Relaxed structures: Fd-3m Mg2GeO4(110) on Fm-3m GeTe(110)

1 cell of Mg2GeO4(110) on 2 of GeTe(110), with [1-10] along [001]; the film is strained by +2.3% and +2.3% in the plane and −1.1% along its normal. The learned potential PET-MAD placed the film on the substrate, for up to three pairs of terminations. DFT then relaxed up to 6 Å on each side of the interface, with the rest of the substrate held and the rest of the film rigid, and the same atoms of each slab alone.

The interface (36 Ge, 28 Mg, 56 O and 22 Te atoms), relaxed in r2SCAN+rVV10:
142
Lattice="0 5.9447 0 -8.4071 0 0 0 0 57.6" pbc="T T F"
Te -8.405 2.885 7.237
Te -4.201 2.885 7.237
Ge -8.404 0.172 7.53
Ge -4.2 0.172 7.53
Ge -6.302 3.04 9.125
Ge -2.098 3.04 9.125
Te -6.303 5.878 9.367
Te -2.099 5.878 9.367
Te -4.204 2.919 11.568
Te 0 2.919 11.568
Ge -8.405 0.193 11.65
Ge -4.202 0.193 11.65
Te -6.305 0 13.603
Te -2.102 0 13.603
Ge -6.305 2.972 13.603
Ge -2.102 2.972 13.603
Ge -4.204 0 15.705
Ge 0 0 15.705
Te -4.204 2.972 15.705
Te 0 2.972 15.705
Te -6.305 0 17.807
Te -2.102 0 17.807
Ge -6.305 2.972 17.807
Ge -2.102 2.972 17.807
Ge -4.204 0 19.909
Ge 0 0 19.909
Te -4.204 2.972 19.909
Te 0 2.972 19.909
Te -6.305 0 22.01
Te -2.102 0 22.01
Ge -6.305 2.972 22.01
Ge -2.102 2.972 22.01
Te -8.361 3.02 24.104
Ge -8.24 5.808 24.078
Ge -4.382 5.824 24.065
Te -4.196 3.054 24.198
Te -6.321 0.119 26.049
Ge -6.296 2.807 25.957
Ge -1.907 1.95 27.55
Te -1.683 4.804 27.456
Ge -7.512 4.399 28.72
Ge -4.436 5.021 28.686
Te -4.202 1.882 28.966
Te -8.165 1.788 29.349
Mg -1.773 4.892 30.344
O -8.191 4.857 30.427
O -3.786 4.878 30.388
O -6.118 0.373 31.738
Mg -4.105 0.382 31.75
O -1.975 0.455 31.694
Ge -0.953 1.922 31.698
Mg -4.109 3.445 31.743
O -1.979 3.38 31.692
O -6.119 3.453 31.727
Ge -7.101 4.886 31.853
Mg -6.191 1.917 33.021
O -8.273 1.924 33.116
O -4.051 1.917 33.108
O -8.297 4.895 33.185
O -4.044 4.888 33.196
Mg -1.979 4.892 33.167
Mg -8.265 0.441 34.587
O -6.164 0.422 34.578
O -1.97 0.462 34.581
Ge -3.014 1.922 34.577
Mg -8.264 3.405 34.588
O -6.163 3.421 34.574
O -1.971 3.382 34.581
Ge -5.139 4.894 34.603
O -8.266 1.926 36.012
Mg -6.167 1.923 36.019
O -4.066 1.92 36.026
O -8.269 4.893 36.013
O -4.062 4.897 36.026
Mg -1.961 4.895 36.019
O -6.166 0.427 37.456
Mg -4.064 0.437 37.457
O -1.962 0.446 37.457
Ge -0.918 1.915 37.457
O -6.183 3.436 37.457
Mg -4.065 3.409 37.457
O -1.945 3.382 37.457
Ge -7.21 4.903 37.458
O -8.265 1.925 38.902
Mg -6.165 1.923 38.895
O -4.065 1.92 38.888
O -8.27 4.892 38.901
O -4.063 4.898 38.888
Mg -1.963 4.895 38.895
Mg -8.268 0.437 40.333
O -6.149 0.41 40.332
O -1.979 0.464 40.333
Ge -3.007 1.93 40.334
Mg -8.268 3.41 40.332
O -6.166 3.418 40.333
O -1.963 3.4 40.332
Ge -5.121 4.888 40.333
O -8.266 1.926 41.764
Mg -6.167 1.923 41.77
O -4.066 1.92 41.777
O -8.269 4.893 41.764
O -4.062 4.897 41.778
Mg -1.961 4.895 41.771
O -6.166 0.427 43.208
Mg -4.064 0.437 43.208
O -1.962 0.446 43.209
Ge -0.918 1.915 43.209
O -6.183 3.436 43.209
Mg -4.065 3.409 43.208
O -1.945 3.382 43.208
Ge -7.21 4.903 43.209
Mg -6.165 1.923 44.647
O -4.065 1.92 44.64
O -4.063 4.898 44.639
Mg -1.963 4.895 44.646
O -8.265 1.925 44.653
O -8.27 4.892 44.653
Mg -8.209 0.4 46.069
O -6.145 0.434 46.07
O -1.965 0.496 46.133
Ge -3.065 1.922 46.104
Mg -8.208 3.446 46.07
O -6.144 3.411 46.071
O -1.967 3.35 46.134
Ge -5.144 4.895 46.075
O -4.032 4.897 47.45
O -8.215 1.923 47.465
O -8.32 4.895 47.505
Mg -1.985 4.896 47.517
O -4.025 1.924 47.636
Mg -6.164 1.923 47.693
Ge -1.153 1.924 48.52
O -6.156 0.37 48.922
O -6.159 3.476 48.923
Mg -4.19 0.282 48.991
O -1.958 0.499 48.997
O -1.955 3.349 49
Mg -4.191 3.566 48.991
Ge -7.204 4.896 49.019
O -3.627 4.895 50.269
Mg -1.732 4.896 50.343
O -8.259 4.897 50.369

The strained slab of Fd-3m Mg2GeO4(110) alone (14 Ge, 28 Mg and 56 O atoms), relaxed in r2SCAN+rVV10:
98
Lattice="0 5.9447 0 -8.4071 0 0 0 0 33.6" pbc="T T F"
O -8.257 4.914 6.758
Mg -1.737 4.914 6.768
O -3.635 4.914 6.866
Mg -4.196 0.299 8.135
O -1.951 0.518 8.135
O -1.95 3.365 8.134
Mg -4.196 3.583 8.135
Ge -7.207 4.914 8.113
O -6.162 0.39 8.212
O -6.162 3.492 8.211
Ge -1.148 1.941 8.609
Mg -6.164 1.941 9.446
O -4.029 1.941 9.504
O -8.319 4.913 9.631
Mg -1.984 4.913 9.603
O -8.214 1.941 9.673
O -4.036 4.914 9.68
O -1.969 0.509 11.006
Ge -3.063 1.941 11.032
O -1.971 3.373 11.005
Mg -8.212 0.418 11.063
O -6.146 0.45 11.063
O -6.144 3.43 11.062
Mg -8.212 3.463 11.063
Ge -5.144 4.913 11.06
O -8.268 1.944 12.48
Mg -6.169 1.941 12.486
O -4.068 1.938 12.493
O -8.271 4.911 12.48
O -4.063 4.915 12.493
Mg -1.963 4.913 12.487
O -6.168 0.445 13.924
Mg -4.066 0.455 13.924
O -1.964 0.464 13.925
Ge -0.919 1.933 13.925
Mg -4.066 3.427 13.924
O -1.947 3.4 13.924
O -6.185 3.454 13.925
Ge -7.212 4.921 13.925
O -8.267 1.943 15.369
Mg -6.167 1.94 15.363
O -4.067 1.938 15.356
O -8.272 4.91 15.369
O -4.064 4.916 15.355
Mg -1.965 4.913 15.362
O -6.151 0.428 16.8
Mg -8.27 0.455 16.8
O -1.981 0.481 16.8
Ge -3.009 1.948 16.801
Mg -8.27 3.428 16.8
O -6.167 3.436 16.8
O -1.964 3.418 16.8
Ge -5.123 4.906 16.801
O -8.268 1.944 18.231
Mg -6.169 1.941 18.238
O -4.068 1.938 18.245
O -8.271 4.911 18.232
O -4.063 4.915 18.245
Mg -1.963 4.913 18.239
O -6.168 0.445 19.676
Mg -4.066 0.455 19.676
O -1.964 0.464 19.676
Ge -0.919 1.933 19.677
Mg -4.066 3.427 19.676
O -1.947 3.4 19.676
O -6.185 3.454 19.676
Ge -7.212 4.921 19.677
O -8.267 1.943 21.121
Mg -6.167 1.94 21.114
O -4.067 1.938 21.107
O -8.272 4.91 21.121
O -4.064 4.916 21.107
Mg -1.965 4.913 21.114
Mg -8.21 0.418 22.537
O -6.147 0.452 22.538
O -6.145 3.429 22.539
Mg -8.21 3.464 22.538
Ge -5.146 4.913 22.543
O -1.966 0.514 22.601
Ge -3.067 1.94 22.572
O -1.968 3.368 22.602
O -8.216 1.94 23.932
O -4.033 4.915 23.917
O -8.322 4.913 23.973
Mg -1.987 4.913 23.984
O -4.027 1.942 24.103
Mg -6.165 1.941 24.161
Ge -1.155 1.942 24.987
O -6.158 0.387 25.389
O -6.16 3.494 25.39
Mg -4.192 0.299 25.459
O -1.959 0.517 25.465
O -1.956 3.367 25.467
Mg -4.193 3.584 25.458
Ge -7.205 4.914 25.487
O -3.628 4.913 26.736
O -8.261 4.915 26.837
Mg -1.734 4.914 26.81

The interface (36 Ge, 28 Mg, 56 O and 22 Te atoms), relaxed in r2SCAN+rVV10:
142
Lattice="0 5.9447 0 -8.4071 0 0 0 0 57.6" pbc="T T F"
Te -8.405 2.885 6.872
Te -4.201 2.885 6.872
Ge -8.404 0.172 7.165
Ge -4.2 0.172 7.165
Ge -6.302 3.04 8.759
Ge -2.098 3.04 8.759
Te -6.303 5.878 9.001
Te -2.099 5.878 9.001
Te -4.204 2.919 11.202
Te 0 2.919 11.202
Ge -8.405 0.193 11.285
Ge -4.202 0.193 11.285
Te -6.305 0 13.238
Te -2.102 0 13.238
Ge -6.305 2.972 13.238
Ge -2.102 2.972 13.238
Ge -4.204 0 15.34
Ge 0 0 15.34
Te -4.204 2.972 15.34
Te 0 2.972 15.34
Te -6.305 0 17.441
Te -2.102 0 17.441
Ge -6.305 2.972 17.441
Ge -2.102 2.972 17.441
Ge -4.204 0 19.543
Ge 0 0 19.543
Te -4.204 2.972 19.543
Te 0 2.972 19.543
Te -6.305 0 21.645
Te -2.102 0 21.645
Ge -6.305 2.972 21.645
Ge -2.102 2.972 21.645
Ge -8.399 0.013 23.542
Te -4.234 2.922 23.637
Te 0.001 2.919 23.83
Ge -4.194 5.758 24.003
Ge -6.404 2.86 25.8
Ge -1.907 2.817 25.894
Te -6.254 5.834 25.956
Te -2.178 5.825 26.009
Te -8.381 2.714 27.73
Ge -4.243 5.553 27.84
Te -4.344 2.096 29.198
Ge -7.965 0.055 29.598
Mg -1.689 2.892 29.978
O -0.823 4.793 30.367
O -0.336 1.554 30.604
O -6.67 0.447 31.803
O -2.594 3.483 31.779
O -2.697 0.419 31.9
Mg -4.668 0.507 31.894
O -6.687 3.336 31.856
Mg -4.676 3.375 31.898
Ge -1.638 5.002 31.928
Ge -7.675 1.908 31.963
Mg -6.791 4.886 33.143
Mg -2.524 1.954 33.176
O -4.673 4.9 33.23
O -4.646 1.947 33.287
O -0.45 1.966 33.31
O -0.452 4.951 33.258
O -2.57 0.45 34.7
O -6.751 0.487 34.673
Mg -0.454 0.474 34.71
Ge -5.731 1.959 34.714
O -6.757 3.429 34.697
O -2.567 3.468 34.669
Mg -0.459 3.453 34.703
Ge -3.606 4.933 34.688
O -4.657 1.963 36.136
Mg -2.557 1.96 36.129
O -0.457 1.958 36.122
Mg -6.762 4.933 36.128
O -4.662 4.93 36.135
O -0.454 4.936 36.121
O -2.541 0.448 37.566
O -6.778 0.501 37.566
Mg -4.66 0.475 37.566
Ge -7.806 1.968 37.567
O -6.761 3.438 37.566
Mg -4.66 3.447 37.566
O -2.558 3.456 37.566
Ge -1.513 4.925 37.567
O -4.658 1.964 38.997
Mg -2.559 1.96 39.004
O -0.458 1.958 39.011
Mg -6.76 4.933 39.005
O -4.661 4.93 38.998
O -0.453 4.935 39.011
O -6.761 0.484 40.442
O -2.558 0.465 40.442
Mg -0.456 0.475 40.442
Ge -5.717 1.953 40.443
O -6.744 3.42 40.442
Mg -0.456 3.447 40.442
O -2.575 3.474 40.442
Ge -3.602 4.941 40.443
O -4.657 1.963 41.887
Mg -2.557 1.96 41.88
O -0.457 1.958 41.874
Mg -6.762 4.933 41.88
O -4.662 4.93 41.887
O -0.454 4.936 41.873
O -2.541 0.448 43.318
O -6.778 0.501 43.318
Mg -4.66 0.475 43.318
Ge -7.806 1.968 43.319
O -6.761 3.438 43.318
Mg -4.66 3.447 43.318
O -2.558 3.456 43.318
Ge -1.513 4.925 43.319
O -4.658 1.964 44.749
O -4.661 4.93 44.749
Mg -2.559 1.96 44.756
O -0.458 1.958 44.763
Mg -6.76 4.933 44.756
O -0.453 4.935 44.763
Ge -5.78 1.959 46.135
Ge -3.548 4.925 46.135
O -6.777 0.481 46.192
O -2.542 0.455 46.197
Mg -0.449 0.483 46.225
O -6.785 3.442 46.203
Mg -0.455 3.446 46.225
O -2.529 3.456 46.207
O -4.6 1.959 47.481
O -4.67 4.893 47.519
Mg -2.465 1.974 47.743
O -0.413 1.966 47.658
O -0.548 4.971 47.753
Mg -6.909 4.871 47.86
Mg -4.669 0.464 48.686
Mg -4.689 3.41 48.739
O -6.538 0.484 49.029
O -2.777 0.492 49.112
Ge -7.639 1.862 49.09
O -6.584 3.294 49.074
O -2.764 3.465 49.18
Ge -1.674 5.061 49.178
O -0.234 1.645 50.443
Mg -1.55 2.889 50.689
O -1.027 4.698 50.71

The strained slab of Fd-3m Mg2GeO4(110) alone (14 Ge, 28 Mg and 56 O atoms), relaxed in r2SCAN+rVV10:
98
Lattice="0 5.9447 0 -8.4071 0 0 0 0 33.6" pbc="T T F"
Mg -1.565 2.868 6.549
O -1.03 4.683 6.532
O -0.238 1.628 6.785
O -2.791 0.467 8.129
O -2.775 3.446 8.068
Ge -1.678 5.043 8.066
O -6.555 0.459 8.21
Ge -7.654 1.842 8.152
O -6.598 3.276 8.165
Mg -4.701 3.391 8.504
Mg -4.683 0.441 8.554
Mg -6.919 4.85 9.387
Mg -2.484 1.949 9.505
O -0.557 4.948 9.49
O -0.43 1.943 9.579
O -4.682 4.872 9.724
O -4.616 1.936 9.76
O -2.555 0.434 11.04
O -6.79 0.46 11.046
Mg -0.461 0.461 11.022
O -6.797 3.419 11.036
O -2.544 3.435 11.032
Mg -0.469 3.424 11.018
Ge -5.793 1.938 11.111
Ge -3.56 4.904 11.111
O -4.67 1.942 12.494
Mg -2.57 1.939 12.487
O -0.47 1.937 12.48
Mg -6.775 4.912 12.486
O -4.675 4.909 12.493
O -0.467 4.915 12.48
O -2.554 0.427 13.924
O -6.791 0.48 13.925
Mg -4.673 0.453 13.925
Ge -7.819 1.947 13.925
O -6.774 3.416 13.924
Mg -4.673 3.426 13.924
O -2.57 3.435 13.925
Ge -1.526 4.904 13.925
O -4.671 1.942 15.356
Mg -2.572 1.939 15.362
O -0.471 1.936 15.369
Mg -6.773 4.912 15.363
O -4.673 4.909 15.356
O -0.466 4.914 15.37
O -2.571 0.444 16.8
O -6.774 0.462 16.8
Mg -0.469 0.454 16.8
Ge -5.729 1.932 16.801
O -6.757 3.399 16.8
Mg -0.469 3.426 16.8
O -2.587 3.452 16.8
Ge -3.615 4.919 16.801
O -4.67 1.942 18.245
Mg -2.57 1.939 18.239
O -0.47 1.937 18.232
Mg -6.775 4.912 18.238
O -4.675 4.909 18.245
O -0.467 4.915 18.231
O -2.554 0.427 19.676
O -6.791 0.48 19.676
Mg -4.673 0.453 19.676
Ge -7.819 1.947 19.677
O -6.774 3.416 19.676
Mg -4.673 3.426 19.676
O -2.57 3.435 19.676
Ge -1.526 4.904 19.677
O -4.671 1.942 21.107
Mg -2.572 1.939 21.114
O -0.471 1.936 21.121
Mg -6.773 4.912 21.115
O -4.673 4.909 21.108
O -0.466 4.914 21.121
Ge -5.793 1.938 22.493
Ge -3.561 4.904 22.493
O -2.554 0.434 22.555
O -6.79 0.46 22.55
Mg -0.462 0.462 22.584
O -6.798 3.421 22.561
O -2.542 3.435 22.565
Mg -0.468 3.425 22.583
O -4.612 1.938 23.839
O -4.683 4.871 23.877
O -0.426 1.945 24.017
Mg -2.478 1.953 24.102
O -0.561 4.95 24.111
Mg -6.921 4.85 24.218
Mg -4.682 0.442 25.044
Mg -4.702 3.389 25.097
O -6.551 0.463 25.387
Ge -7.652 1.841 25.448
O -6.597 3.273 25.432
O -2.79 0.47 25.47
O -2.777 3.444 25.538
Ge -1.687 5.04 25.536
O -0.246 1.623 26.801
Mg -1.563 2.868 27.048
O -1.04 4.677 27.068
